Relaxed structures from a DFT study of these cases:
- (cyclopentadienyl)tris(dimethylamido)hafnium adsorbed on a full inhibitor layer of 3-hexyne (bound by hexyne + H* → C6H11*; 2.5 per nm²) on amorphous HfO2 with 6.7 OH per nm²
- the reaction O-H* + HfCp(NMe2)3 → O-Hf(C5H5)(NMe2)2* + HNMe2 (HfCp(NMe2)3 = (cyclopentadienyl)tris(dimethylamido)hafnium) at a full inhibitor layer of 3-hexyne (bound by hexyne + H* → C6H11*; 2.5 per nm²) on amorphous HfO2 with 6.7 OH per nm²
- the reaction O-[C6H11]* + HfCp(NMe2)3 → O-Hf(C5H5)(NMe2)2* + [C6H11]NMe2 (HfCp(NMe2)3 = (cyclopentadienyl)tris(dimethylamido)hafnium) at a full inhibitor layer of 3-hexyne (bound by hexyne + H* → C6H11*; 2.5 per nm²) on amorphous HfO2 with 6.7 OH per nm²
- (cyclopentadienyl)tris(dimethylamido)hafnium adsorbed on a full inhibitor layer of 3-hexyne (bound by hexyne + H* → C6H11*; 2.5 per nm²), less one molecule per cell, on amorphous HfO2 with 6.7 OH per nm²
- the reaction O-H* + HfCp(NMe2)3 → O-Hf(C5H5)(NMe2)2* + HNMe2 (HfCp(NMe2)3 = (cyclopentadienyl)tris(dimethylamido)hafnium) at a full inhibitor layer of 3-hexyne (bound by hexyne + H* → C6H11*; 2.5 per nm²), less one molecule per cell, on amorphous HfO2 with 6.7 OH per nm²
- the reaction O-[C6H11]* + HfCp(NMe2)3 → O-Hf(C5H5)(NMe2)2* + [C6H11]NMe2 (HfCp(NMe2)3 = (cyclopentadienyl)tris(dimethylamido)hafnium) at a full inhibitor layer of 3-hexyne (bound by hexyne + H* → C6H11*; 2.5 per nm²), less one molecule per cell, on amorphous HfO2 with 6.7 OH per nm²

They can include metastable forms and reference structures, such as a clean host or a free molecule. Learned potentials proposed many of the starting structures, and made any amorphous part.

A slab (C29H67Hf29N3O63), relaxed in r2SCAN+rVV10 with the first 49 atoms held:
191
Lattice="11.0452 0 0 -0.3012 10.8186 0 0 0 35" pbc="T T F"
H 3.936 6.808 6
O 4.147 7.473 6.655
H 0.503 1.544 7.021
H 2.618 3.776 7.005
O 1.034 0.885 7.479
O 1.971 3.436 7.627
H 6.892 8.544 7.691
O 1.544 9.102 7.869
O 9.528 8.735 8.066
Hf 3.057 7.979 8.209
H 4.377 10.627 8.22
O 2.018 6.307 8.3
O 4.565 9.685 8.311
O 6.901 8.257 8.61
Hf -0.088 9.996 8.559
O 10.165 4.413 8.75
Hf 2.333 1.742 8.914
O 4.261 1.958 8.916
Hf 1.026 4.792 8.981
H 6.879 6.044 8.958
O 9.872 0.572 9.287
O 6.962 5.309 9.578
O 7.571 2.533 9.751
Hf 8.725 8.243 9.782
O 1.72 0.124 9.932
Hf 5.617 9.168 10.042
O 1.548 3.061 10.13
Hf 8.717 4.309 10.109
O 3.958 7.954 10.117
Hf 5.618 2.347 10.356
O 9.403 6.454 10.389
O 10.53 9.066 10.431
O 5.564 0.263 10.567
Hf 8.797 1.012 10.78
O 7.66 9.826 10.836
O 0.983 5.385 10.872
O 5.046 4.194 10.951
O 6.887 7.56 10.973
O 9.74 2.813 11.216
Hf 6.206 5.764 11.69
O 1.466 8.172 11.661
Hf 0.733 10.249 11.7
Hf -0.152 6.857 11.828
Hf 0.517 3.438 11.92
O 7.726 4.499 11.956
O 4.279 2.079 12.061
O 6.846 1.814 12.203
Hf 3.387 7.977 12.179
O 5.192 9.052 12.168
O 10.001 0.176 12.23
O 1.011 1.518 12.369
O 4.142 6.123 12.374
Hf 5.198 0.316 12.636
O 10.311 5.043 12.636
O 2.783 10.181 12.557
Hf 4.022 3.93 12.778
O 9.391 8.107 12.772
Hf 7.365 8.686 12.768
O 2.056 4.074 13.248
O 5.779 4.353 13.542
O 6.747 6.882 13.477
O 6.681 10.463 13.508
Hf 7.455 3.192 13.583
O 0.439 9.902 13.739
O 0.366 6.926 13.942
Hf 10.741 1.051 13.975
O 8.818 1.723 14.195
O -0.081 3.134 14.286
O 3.014 8.132 14.271
O 4.409 0.253 14.489
Hf 10.312 5.174 14.617
Hf 10.088 8.584 14.726
Hf 2.28 10.142 14.719
O 3.832 3.032 14.809
O 8.323 4.706 14.791
O 7.938 8.768 14.836
O 6.469 1.977 14.953
O 1.547 1.194 15.065
H 5.489 4.947 15.14
Hf 7.869 0.188 15.156
Hf 1.852 3.21 15.165
Hf 7.369 6.579 15.402
O 9.59 10.547 15.371
Hf 1.915 6.999 15.517
O 9.468 6.816 15.631
O 1.019 5.06 15.718
O 5.673 5.489 15.937
O 0.97 8.672 15.947
Hf 4.825 1.606 15.977
H 8.165 2.266 16.519
O 3.405 0.029 16.645
O 6.425 0.209 16.645
H 7.318 4.406 16.894
O 3.186 6.414 16.883
O 6.828 7.612 17.028
O 2.767 3.231 17.208
H 9.841 4.031 17.177
H 9.585 8.955 17.24
H 2.712 0.223 17.289
H 9.612 1.54 17.26
H 0.4 2.402 17.308
C 8.748 2.18 17.439
H 6.132 10.344 17.352
O 5.297 3.004 17.465
H 6.237 3.162 17.689
C 7.829 4.398 17.849
Hf 4.231 4.924 17.76
C 9.09 3.608 17.868
H 10.982 0.161 18.005
C 1.029 1.931 18.065
H 8.108 1.703 18.185
C 2.282 2.38 18.187
C 7.159 8.2 18.16
C 9.526 8.868 18.324
H 8.782 6.848 18.355
H 5.351 9.232 18.397
H 0.339 6.353 18.57
C 8.499 7.832 18.727
H 10.53 8.638 18.681
H 9.237 9.848 18.696
C 0.467 0.739 18.764
H 9.568 3.619 18.846
O 5.928 5.392 18.789
C 6.369 9.116 18.772
H 3.808 1.057 18.901
C 7.157 4.907 18.912
H 3.168 7.268 18.873
H 1.289 0.097 19.077
H 1.567 8.897 19.141
H 3.154 9.672 19.25
C 3.255 1.937 19.257
H 4.013 2.709 19.361
H 0.673 3.843 19.401
O 3.291 5.071 19.423
H 6.183 0.92 19.581
C 0.201 6.002 19.585
H 9.615 1.342 19.661
C 2.477 8.962 19.737
N 3.064 7.628 19.821
H 5.196 7.601 19.817
H 8.442 7.766 19.816
C 10.597 0.989 19.968
C 0.363 4.671 20.018
H 7.768 10.132 20.048
C 6.728 9.794 20.068
C 7.721 4.936 20.31
H 8.743 5.318 20.291
C 6.137 0.17 20.377
H 10.454 0.068 20.539
H 8.437 2.894 20.527
C 4.367 7.587 20.516
H 4.792 10.681 20.476
H -0.023 1.733 20.639
H 2.014 0.842 20.721
C 2.712 1.669 20.657
C -0.108 6.79 20.718
H 10.767 7.855 20.723
H 2.233 9.323 20.735
H 6.734 3.094 20.927
H 7.117 5.64 20.888
H 6.674 9.087 20.909
C 7.714 3.565 20.99
H 4.9 4.232 20.992
H 2.247 2.569 21.061
Hf 2.264 5.871 21.063
H 4.488 6.661 21.098
H 4.424 8.416 21.217
H 6.429 0.654 21.311
H 3.552 1.429 21.31
C 0.139 4.629 21.416
C -0.156 5.942 21.847
H 7.981 3.658 22.045
H 0.202 3.753 22.046
C 4.6 4.035 22.022
H 4.698 2.954 22.214
N 3.262 4.511 22.251
H 0.633 8.43 22.473
H 5.335 4.525 22.689
N 2.389 7.262 22.68
H 10.703 6.249 22.864
H 2.052 9.34 23.001
C 1.537 8.363 23.075
H 4.233 6.48 23.349
H 4.106 8.245 23.473
H 2.69 3.027 23.645
C 2.8 4.122 23.565
C 3.543 7.297 23.558
H 1.836 4.582 23.796
H 1.227 8.274 24.13
H 3.502 4.429 24.356
H 3.241 7.22 24.615

A slab (C27H60Hf29N2O63), relaxed in r2SCAN+rVV10 with the first 49 atoms held:
181
Lattice="11.0452 0 0 -0.3012 10.8186 0 0 0 35" pbc="T T F"
H 3.936 6.808 6
O 4.147 7.473 6.655
H 0.503 1.544 7.021
H 2.618 3.776 7.005
O 1.034 0.885 7.479
O 1.971 3.436 7.627
H 6.892 8.544 7.691
O 1.544 9.102 7.869
O 9.528 8.735 8.066
Hf 3.057 7.979 8.209
H 4.377 10.627 8.22
O 2.018 6.307 8.3
O 4.565 9.685 8.311
O 6.901 8.257 8.61
Hf -0.088 9.996 8.559
O 10.165 4.413 8.75
Hf 2.333 1.742 8.914
O 4.261 1.958 8.916
Hf 1.026 4.792 8.981
H 6.879 6.044 8.958
O 9.872 0.572 9.287
O 6.962 5.309 9.578
O 7.571 2.533 9.751
Hf 8.725 8.243 9.782
O 1.72 0.124 9.932
Hf 5.617 9.168 10.042
O 1.548 3.061 10.13
Hf 8.717 4.309 10.109
O 3.958 7.954 10.117
Hf 5.618 2.347 10.356
O 9.403 6.454 10.389
O 10.53 9.066 10.431
O 5.564 0.263 10.567
Hf 8.797 1.012 10.78
O 7.66 9.826 10.836
O 0.983 5.385 10.872
O 5.046 4.194 10.951
O 6.887 7.56 10.973
O 9.74 2.813 11.216
Hf 6.206 5.764 11.69
O 1.466 8.172 11.661
Hf 0.733 10.249 11.7
Hf -0.152 6.857 11.828
Hf 0.517 3.438 11.92
O 7.726 4.499 11.956
O 4.279 2.079 12.061
O 6.846 1.814 12.203
Hf 3.387 7.977 12.179
O 5.192 9.052 12.168
O 9.995 0.177 12.232
O 1.009 1.517 12.373
O 4.143 6.122 12.378
O 2.778 10.188 12.55
Hf 5.196 0.314 12.634
O 10.304 5.039 12.621
Hf 4.02 3.93 12.781
O 9.397 8.11 12.779
Hf 7.367 8.684 12.767
O 2.055 4.083 13.259
O 6.755 6.88 13.48
O 6.681 10.457 13.514
Hf 7.451 3.183 13.592
O 5.776 4.344 13.552
O 0.436 9.909 13.74
O 0.379 6.906 13.92
Hf 10.733 1.052 13.979
O 8.813 1.719 14.212
O -0.082 3.132 14.269
O 2.996 8.151 14.251
O 4.403 0.243 14.487
Hf 10.303 5.157 14.601
Hf 10.094 8.601 14.732
Hf 2.27 10.141 14.723
O 3.829 3.028 14.815
O 8.331 4.7 14.795
O 7.937 8.763 14.838
O 6.476 1.948 14.97
O 1.526 1.205 15.087
H 5.571 4.945 15.114
Hf 7.854 0.177 15.174
Hf 1.849 3.216 15.175
Hf 7.413 6.617 15.412
O 9.583 10.541 15.38
Hf 1.887 6.977 15.452
O 9.499 6.82 15.621
O 0.97 5.035 15.741
O 5.778 5.438 15.942
O 0.97 8.666 15.93
Hf 4.808 1.588 15.976
H 8.307 2.226 16.54
O 3.385 0.05 16.648
O 3.284 6.26 16.59
O 6.39 0.137 16.656
H 7.5 4.462 16.939
O 6.929 7.586 17.055
O 2.808 3.157 17.221
H 2.688 0.272 17.283
H 5.957 10.21 17.285
H 9.645 1.441 17.413
O 5.372 3.011 17.402
H 9.944 3.929 17.392
C 8.784 2.104 17.517
H 0.45 2.231 17.454
H 9.458 8.461 17.508
H 6.318 3.176 17.594
Hf 4.333 4.92 17.619
C 7.909 4.358 17.937
C 9.133 3.512 18.013
H 4.797 8.673 17.975
H 8.061 1.633 18.186
C 1.111 1.878 18.243
C 2.357 2.373 18.272
H 2.382 7.72 18.331
C 6.796 8.143 18.252
H 8.85 9.934 18.288
H 0.199 0.001 18.401
C 9.16 8.899 18.462
C 5.655 8.748 18.644
H 2.736 9.39 18.743
O 5.951 5.351 18.763
H 10.834 6.083 18.774
H 1.076 8.79 18.883
H 9.53 3.467 19.025
C 7.153 4.82 18.962
C 2.132 8.517 19.039
C 0.614 0.745 19.091
C 8.038 8.082 19.088
H 10.045 8.916 19.098
H 3.623 0.929 19.199
H 4.295 2.522 19.162
O 3.261 5.228 19.23
H 8.353 7.036 19.151
C 3.366 1.99 19.337
H 6.006 0.661 19.385
H 1.468 0.255 19.561
H 0.576 3.694 19.698
H 9.683 1.414 19.762
C -0.056 5.824 19.814
C 5.468 9.396 19.988
H 7.182 10.745 20.002
H 7.836 8.429 20.103
C 6.096 10.784 20.132
C 10.615 1.031 20.175
H 4.401 9.459 20.19
C 0.334 4.553 20.304
C 7.536 4.709 20.412
N 2.423 8.094 20.389
H 8.618 4.618 20.525
H 7.171 2.583 20.623
H 10.38 0.107 20.709
Hf 2.254 6.073 20.675
C 2.97 2.207 20.795
H 5.864 8.749 20.778
H 10.971 1.758 20.906
H 5.749 3.59 20.931
H 7.234 5.638 20.903
C 10.834 6.688 20.924
H 10.557 7.731 20.886
H 2.888 3.271 21.018
H 6.195 0.387 21.121
H 2.033 1.723 21.063
C 6.832 3.521 21.067
H 4.868 6.428 21.124
H 2.704 10.034 21.183
H 3.751 1.798 21.441
C 2.128 9.11 21.365
H 1.063 9.405 21.363
C 0.442 4.641 21.709
H 7.039 3.479 22.139
C 0.103 5.965 22.091
C 4.672 6.234 22.186
H 0.745 3.845 22.373
N 3.283 5.858 22.412
H 2.376 8.757 22.369
H 5.357 5.433 22.497
H 4.939 7.144 22.745
H 0.106 6.36 23.096
C 3.069 5.459 23.779
H 2.027 5.191 23.95
H 3.692 4.592 24.049
H 3.328 6.268 24.48

A slab (C18H44Hf28O63), relaxed in r2SCAN+rVV10 with the first 49 atoms held:
153
Lattice="11.0452 0 0 -0.3012 10.8186 0 0 0 30" pbc="T T F"
H 3.936 6.808 6
O 4.147 7.473 6.655
H 0.503 1.544 7.021
H 2.618 3.776 7.005
O 1.034 0.885 7.479
O 1.971 3.436 7.627
H 6.892 8.544 7.691
O 1.544 9.102 7.87
O 9.528 8.735 8.066
Hf 3.057 7.979 8.209
H 4.377 10.627 8.22
O 2.018 6.307 8.3
O 4.565 9.685 8.312
O 6.901 8.257 8.61
Hf -0.088 9.996 8.559
O 10.165 4.413 8.75
Hf 2.333 1.742 8.914
O 4.261 1.958 8.916
Hf 1.026 4.792 8.981
H 6.879 6.044 8.958
O 9.872 0.572 9.287
O 6.962 5.309 9.578
O 7.571 2.533 9.751
Hf 8.725 8.243 9.782
O 1.72 0.124 9.932
Hf 5.617 9.168 10.042
O 1.548 3.061 10.13
Hf 8.717 4.309 10.109
O 3.958 7.954 10.117
Hf 5.618 2.347 10.356
O 9.403 6.454 10.389
O 10.53 9.066 10.431
O 5.564 0.263 10.567
Hf 8.797 1.012 10.78
O 7.66 9.826 10.836
O 0.983 5.385 10.872
O 5.046 4.194 10.951
O 6.887 7.56 10.973
O 9.74 2.813 11.216
Hf 6.206 5.764 11.69
O 1.466 8.172 11.661
Hf 0.733 10.249 11.7
Hf -0.152 6.857 11.828
Hf 0.517 3.438 11.92
O 7.726 4.499 11.956
O 4.279 2.079 12.061
O 6.846 1.814 12.203
Hf 3.387 7.977 12.179
O 5.192 9.052 12.168
O 9.95 0.171 12.269
O 0.981 1.481 12.334
O 4.175 6.118 12.342
Hf 5.168 0.302 12.638
O 10.288 5.042 12.59
O 2.787 10.184 12.552
Hf 4.039 3.976 12.801
O 9.406 8.102 12.8
Hf 7.384 8.692 12.755
O 2.081 3.937 13.142
O 6.759 6.883 13.477
O 6.702 10.461 13.493
Hf 7.486 3.139 13.591
O 5.805 4.305 13.59
O 0.442 9.907 13.73
O 0.4 6.877 13.914
Hf 10.779 1.062 13.982
O -0.071 3.156 14.196
O 3.004 8.111 14.248
O 8.858 1.742 14.289
O 4.461 0.078 14.535
Hf 10.235 5.158 14.573
O 8.286 4.71 14.827
Hf 10.152 8.612 14.754
Hf 2.25 10.088 14.757
H 5.77 4.916 14.885
O 7.926 8.762 14.866
O 1.572 1.232 15.037
O 6.519 1.892 14.994
O 3.899 2.877 15.054
Hf 1.843 3.34 15.113
O 3.185 5.223 15.056
Hf 7.9 0.155 15.154
Hf 7.454 6.662 15.394
Hf 1.916 6.817 15.387
O 9.618 10.532 15.398
O 9.488 6.835 15.596
O 0.752 5.048 15.804
O 5.851 5.346 15.822
O 0.981 8.634 15.873
Hf 4.887 1.399 16.008
O 3.09 10.765 16.692
O 6.581 0.128 16.77
Hf 4.187 4.719 16.798
O 6.978 7.44 17.149
O 2.417 3.498 17.17
O 3.028 6.516 17.18
H 0.951 1.407 17.252
H 2.795 0.101 17.433
H 6.186 10.181 17.383
O 4.978 2.836 17.527
H 9.568 7.976 17.658
H 7.138 4.179 17.765
H 4.882 8.64 17.949
H 3.185 6.99 18.001
C 0.905 2 18.164
H 5.655 2.987 18.217
C 1.649 3.115 18.234
H 0.843 5.721 18.344
C 6.848 8.054 18.318
H 9.208 9.573 18.341
O 4.983 5.388 18.559
C 9.322 8.511 18.575
C 5.711 8.708 18.654
C 7.064 4.3 18.844
H 10.132 1.149 18.859
H 9.037 3.537 19.021
H 4.945 0.437 19.188
C 8.055 7.939 19.207
H 0.652 10.297 19.205
C 0.057 1.454 19.268
C 5.997 4.983 19.329
C 0.757 5.222 19.309
H 10.171 8.405 19.252
H 7.488 1.618 19.421
C 1.731 4.044 19.404
H 2.757 4.418 19.45
H 10.771 4.881 19.414
H 8.202 6.869 19.397
H 3.418 10.024 19.491
C 8.16 3.673 19.66
C 0.714 0.249 19.944
C 4.35 10.451 19.868
H 10.886 2.223 20.013
C 5.434 9.382 19.97
H 0.956 5.951 20.099
C 7.747 2.31 20.23
H 7.861 8.413 20.169
H 1.56 3.494 20.332
H 1.645 0.547 20.431
H 6.343 9.837 20.373
H 8.483 4.325 20.479
H 5.113 8.641 20.717
H -0.243 10.616 20.692
H 4.445 0.079 20.842
H 8.546 1.853 20.819
C 5.878 5.396 20.771
H 6.055 6.479 20.799
H 6.865 2.413 20.868
H 3.73 5.651 20.908
H 4.287 4.038 21.36
H 6.676 4.935 21.353
C 4.527 5.102 21.411
H 4.527 5.399 22.461

A slab (C18H44Hf28O63), relaxed in r2SCAN+rVV10 with the first 49 atoms held:
153
Lattice="11.0452 0 0 -0.3012 10.8186 0 0 0 30" pbc="T T F"
H 3.936 6.808 6
O 4.147 7.473 6.655
H 0.503 1.544 7.021
H 2.618 3.776 7.005
O 1.034 0.885 7.479
O 1.971 3.436 7.627
H 6.892 8.544 7.691
O 1.544 9.102 7.87
O 9.528 8.735 8.066
Hf 3.057 7.979 8.209
H 4.377 10.627 8.22
O 2.018 6.307 8.3
O 4.565 9.685 8.312
O 6.901 8.257 8.61
Hf -0.088 9.996 8.559
O 10.165 4.413 8.75
Hf 2.333 1.742 8.914
O 4.261 1.958 8.916
Hf 1.026 4.792 8.981
H 6.879 6.044 8.958
O 9.872 0.572 9.287
O 6.962 5.309 9.578
O 7.571 2.533 9.751
Hf 8.725 8.243 9.782
O 1.72 0.124 9.932
Hf 5.617 9.168 10.042
O 1.548 3.061 10.13
Hf 8.717 4.309 10.109
O 3.958 7.954 10.117
Hf 5.618 2.347 10.356
O 9.403 6.454 10.389
O 10.53 9.066 10.431
O 5.564 0.263 10.567
Hf 8.797 1.012 10.78
O 7.66 9.826 10.836
O 0.983 5.385 10.872
O 5.046 4.194 10.951
O 6.887 7.56 10.973
O 9.74 2.813 11.216
Hf 6.206 5.764 11.69
O 1.466 8.172 11.661
Hf 0.733 10.249 11.7
Hf -0.152 6.857 11.828
Hf 0.517 3.438 11.92
O 7.726 4.499 11.956
O 4.279 2.079 12.061
O 6.846 1.814 12.203
Hf 3.387 7.977 12.179
O 5.192 9.052 12.168
O 9.961 0.173 12.265
O 0.99 1.488 12.341
O 4.177 6.122 12.349
Hf 5.177 0.303 12.634
O 10.29 5.046 12.602
O 2.786 10.18 12.556
Hf 7.39 8.7 12.747
Hf 4.037 3.958 12.807
O 9.414 8.105 12.797
O 2.074 3.969 13.144
O 6.77 6.893 13.475
O 6.71 10.468 13.485
Hf 7.488 3.153 13.587
O 5.807 4.326 13.581
O 0.449 9.911 13.734
O 0.393 6.881 13.931
Hf 10.787 1.07 13.988
O -0.065 3.163 14.207
O 8.864 1.755 14.276
O 2.993 8.101 14.259
O 4.474 0.066 14.523
Hf 10.229 5.166 14.588
O 8.276 4.723 14.837
Hf 10.149 8.619 14.75
O 7.94 8.779 14.847
Hf 2.261 10.083 14.754
H 5.731 4.972 14.852
O 6.522 1.906 14.976
O 3.89 2.856 14.951
Hf 7.904 0.17 15.145
O 1.569 1.24 15.056
Hf 1.847 3.348 15.115
O 3.158 5.217 15.111
Hf 7.443 6.697 15.393
Hf 1.894 6.824 15.415
O 9.621 10.545 15.394
O 9.478 6.851 15.618
O 0.738 5.045 15.833
O 5.802 5.415 15.785
O 0.98 8.644 15.886
Hf 4.878 1.422 15.97
O 6.563 0.142 16.734
O 3.127 10.765 16.682
Hf 4.193 4.767 16.831
H 8.95 3.017 17.043
O 6.892 7.567 17.083
O 2.46 3.438 17.183
O 2.994 6.521 17.235
H 1.107 1.244 17.291
H 6.123 10.193 17.334
H 2.828 0.149 17.411
H 7.116 4.46 17.353
O 5.047 2.89 17.472
H 9.386 8.426 17.596
H 4.719 8.659 17.79
H 5.821 3.037 18.049
H 3.177 7.039 18.024
C 9.067 2.88 18.125
H 8.781 9.959 18.248
C 1.331 1.662 18.271
H 10.112 2.639 18.32
C 2.029 2.808 18.321
C 6.685 8.16 18.252
H 8.447 2.025 18.416
C 7.264 4.558 18.425
C 9.06 8.932 18.505
H 9.359 4.943 18.623
O 5.072 5.413 18.553
C 5.493 8.726 18.554
H 1.202 9.765 18.778
C 8.634 4.149 18.863
H 1.288 5.33 18.878
H 4.762 0.476 19.094
C 6.241 5.094 19.132
C 7.895 8.178 19.143
H 9.915 8.972 19.18
H 10.796 0.669 19.286
H 8.196 7.141 19.321
C 0.809 0.898 19.45
H 3.378 3.955 19.468
H 6.435 0.448 19.645
C 2.36 3.569 19.564
C 1.261 10.4 19.668
C 1.384 4.729 19.784
C 5.431 0.073 19.858
H 8.695 3.994 19.943
C 5.11 9.359 19.861
H 2.314 10.595 19.879
H 0.391 4.354 20.04
H 7.649 8.621 20.11
H 4.1 9.025 20.125
H 0.85 1.5 20.36
H 2.365 2.905 20.43
H 0.846 9.836 20.508
H 1.723 5.379 20.595
C 6.302 5.418 20.598
H 6.188 6.504 20.69
H 5.756 9.001 20.666
H 5.112 0.475 20.824
H 7.29 5.169 20.987
H 4.228 5.07 21.118
H 5.259 3.65 21.314
C 5.217 4.736 21.427
H 5.336 4.972 22.486

A slab (C29H67Hf29N3O63), relaxed in r2SCAN+rVV10 with the first 49 atoms held:
191
Lattice="11.0452 0 0 -0.3012 10.8186 0 0 0 35" pbc="T T F"
H 3.936 6.808 6
O 4.147 7.473 6.655
H 0.503 1.544 7.021
H 2.618 3.776 7.005
O 1.034 0.885 7.479
O 1.971 3.436 7.627
H 6.892 8.544 7.691
O 1.544 9.102 7.869
O 9.528 8.735 8.066
Hf 3.057 7.979 8.209
H 4.377 10.627 8.22
O 2.018 6.307 8.3
O 4.565 9.685 8.311
O 6.901 8.257 8.61
Hf -0.088 9.996 8.559
O 10.165 4.413 8.75
Hf 2.333 1.742 8.914
O 4.261 1.958 8.916
Hf 1.026 4.792 8.981
H 6.879 6.044 8.958
O 9.872 0.572 9.287
O 6.962 5.309 9.578
O 7.571 2.533 9.751
Hf 8.725 8.243 9.782
O 1.72 0.124 9.932
Hf 5.617 9.168 10.042
O 1.548 3.061 10.13
Hf 8.717 4.309 10.109
O 3.958 7.954 10.117
Hf 5.618 2.347 10.356
O 9.403 6.454 10.389
O 10.53 9.066 10.431
O 5.564 0.263 10.567
Hf 8.797 1.012 10.78
O 7.66 9.826 10.836
O 0.983 5.385 10.872
O 5.046 4.194 10.951
O 6.887 7.56 10.973
O 9.74 2.813 11.216
Hf 6.206 5.764 11.69
O 1.466 8.172 11.661
Hf 0.733 10.249 11.7
Hf -0.152 6.857 11.828
Hf 0.517 3.438 11.92
O 7.726 4.499 11.956
O 4.279 2.079 12.061
O 6.846 1.814 12.203
Hf 3.387 7.977 12.179
O 5.192 9.052 12.168
O 9.991 0.173 12.235
O 1.01 1.496 12.35
O 4.18 6.119 12.354
Hf 5.168 0.298 12.627
O 10.275 5.038 12.58
O 2.787 10.184 12.55
Hf 4.046 3.961 12.83
O 9.398 8.11 12.805
Hf 7.37 8.672 12.771
O 2.076 3.991 13.148
O 6.767 6.865 13.496
O 6.712 10.461 13.494
Hf 7.463 3.161 13.591
O 5.793 4.319 13.66
O 0.445 9.902 13.723
O 0.403 6.881 13.889
Hf 10.776 1.067 13.969
O 8.845 1.746 14.222
O -0.067 3.152 14.203
O 3.029 8.107 14.238
O 4.469 0.038 14.524
Hf 10.245 5.149 14.554
Hf 10.156 8.607 14.738
Hf 2.244 10.075 14.742
O 3.859 2.773 14.9
O 8.286 4.708 14.857
O 7.897 8.734 14.894
Hf 7.89 0.175 15.15
O 1.535 1.216 15.082
O 6.543 1.898 15.06
Hf 1.86 3.318 15.103
H 5.698 5.011 15.077
O 3.228 5.179 15.145
O 9.602 10.53 15.331
Hf 7.498 6.649 15.44
Hf 1.943 6.801 15.352
O 9.516 6.821 15.567
O 0.792 5.06 15.737
O 0.995 8.619 15.85
Hf 4.845 1.4 15.953
O 5.817 5.444 15.992
H 8.756 2.121 16.591
O 3.072 10.747 16.681
O 6.142 10.777 16.681
Hf 4.112 4.808 16.98
H 5.938 9.903 17.034
H 8.938 9.165 17.064
O 2.371 3.462 17.189
H 10.218 3.984 17.234
O 2.975 6.617 17.175
H 2.701 0.088 17.349
O 7.384 7.342 17.356
O 4.928 2.85 17.478
C 8.863 1.77 17.624
H 10.271 8.141 17.562
H 8.702 0.692 17.69
H 9.903 1.943 17.901
H 10.02 5.61 17.885
C 9.357 8.635 17.918
H 4.273 8.785 17.861
C 10.351 4.6 18.121
H 2.982 7.054 18.065
H 6.877 2.114 18.244
H 7.826 3.557 18.218
H 1.292 5.449 18.213
C 1.535 3.355 18.277
C 8.339 7.585 18.292
H 4.986 2.834 18.439
H 10.353 10.454 18.447
C 7.854 2.5 18.507
H 2.068 1.371 18.646
C 0.755 4.592 18.612
H 1.911 9.07 18.719
H 5.413 7.802 18.8
H 9.687 4.212 18.889
O 4.352 5.083 18.947
C 4.569 8.497 18.879
C 9.766 9.682 18.949
C 1.45 2.206 18.966
H 6.218 0.744 19.33
C 8.391 6.884 19.436
H 4.923 9.399 19.394
H 8.898 10.162 19.412
H 7.602 6.158 19.598
N 3.438 7.896 19.597
H 0.732 4.704 19.693
C 2.336 8.825 19.706
H 10.383 9.271 19.745
H 10.682 1.446 19.816
H 10.464 7.177 19.794
C 8.092 2.389 19.98
C 0.543 1.972 20.137
H 2.663 9.767 20.167
H 1.534 8.409 20.317
H 3.997 0.894 20.387
C 6.173 0.859 20.413
H 8.924 2.969 20.361
C 9.577 6.872 20.363
H 4.737 2.495 20.49
H 0.184 2.928 20.53
Hf 4.041 6.164 20.538
H 9.765 5.824 20.636
C 4.826 1.454 20.822
H 5.962 10.663 20.809
H 1.477 0.174 20.901
C 7.337 1.697 20.858
H 2.114 3.794 20.985
H 0.918 6.217 20.998
C 1.174 1.157 21.262
N 5.852 6.598 21.338
H 6.979 8.391 21.424
H 6.328 4.562 21.504
H 9.258 8.724 21.479
C 2.381 4.643 21.593
C 1.769 5.918 21.586
H 2.055 1.647 21.682
H 7.705 5.626 21.683
C 9.531 7.685 21.665
H 5.246 8.569 21.707
H 4.702 1.457 21.907
C 6.637 5.534 21.91
C 6.107 7.91 21.884
H 0.458 0.999 22.073
H 10.509 7.673 22.155
N 7.505 1.789 22.25
H 8.547 3.601 22.308
H 8.81 7.28 22.374
H 9.59 2.175 22.456
C 3.467 4.692 22.5
C 2.476 6.747 22.494
C 8.608 2.596 22.725
H 4.15 3.882 22.713
H 2.261 7.786 22.701
H 6.389 0.094 22.831
H 7.842 10.645 22.802
C 7.353 0.563 23.02
H 6.536 5.483 23.009
H 6.272 7.877 22.974
C 3.513 5.986 23.065
H 8.552 2.669 23.811
H 4.25 6.342 23.77
H 7.399 0.808 24.081
